Relaxed structures from a DFT study of the gas-phase ligand exchange Ta(CH3)3Cl2 + SiH2Cl2 → Ta(CH3)2Cl3 + SiH2ClCH3

They can include metastable forms and fragments. Learned potentials proposed many of the starting structures.

A free molecule (2 C, 3 Cl, 6 H and 1 Ta atoms, singlet), relaxed in ωB97X-D3(BJ):
12
pbc="F F F"
Ta -0.677 0.194 0.069
C -0.102 -1.422 -1.205
H -0.539 -2.379 -0.886
H 0.998 -1.497 -1.11
H -0.343 -1.227 -2.259
C 0.889 1.194 1.125
H 1.823 0.681 0.825
H 0.782 1.102 2.215
H 0.974 2.253 0.839
Cl -2.861 0.827 0.289
Cl -0.229 1.611 -1.71
Cl -0.716 -1.337 1.809

The reactants' complex (3 C, 4 Cl, 11 H, 1 Si and 1 Ta atoms, singlet), relaxed in ωB97X-D3(BJ):
20
pbc="F F F"
Ta 0.424 -0.481 0.905
C 2.027 -0.695 -0.495
H 2.143 0.173 -1.159
H 2.946 -0.808 0.111
H 1.913 -1.606 -1.105
C -1.632 -0.92 0.501
H -1.734 -1.811 -0.137
H -2.178 -0.083 0.043
H -2.092 -1.15 1.481
C 0.922 0.174 2.88
H 1.78 0.866 2.821
H 0.068 0.74 3.29
H 1.169 -0.651 3.562
Cl 0.727 -2.699 1.514
Cl 0.133 1.767 0.327
Cl -0.556 -0.359 -2.745
Si -1.306 1.547 -2.791
H -2.284 1.695 -1.703
H -0.187 2.499 -2.735
Cl -2.282 1.802 -4.567
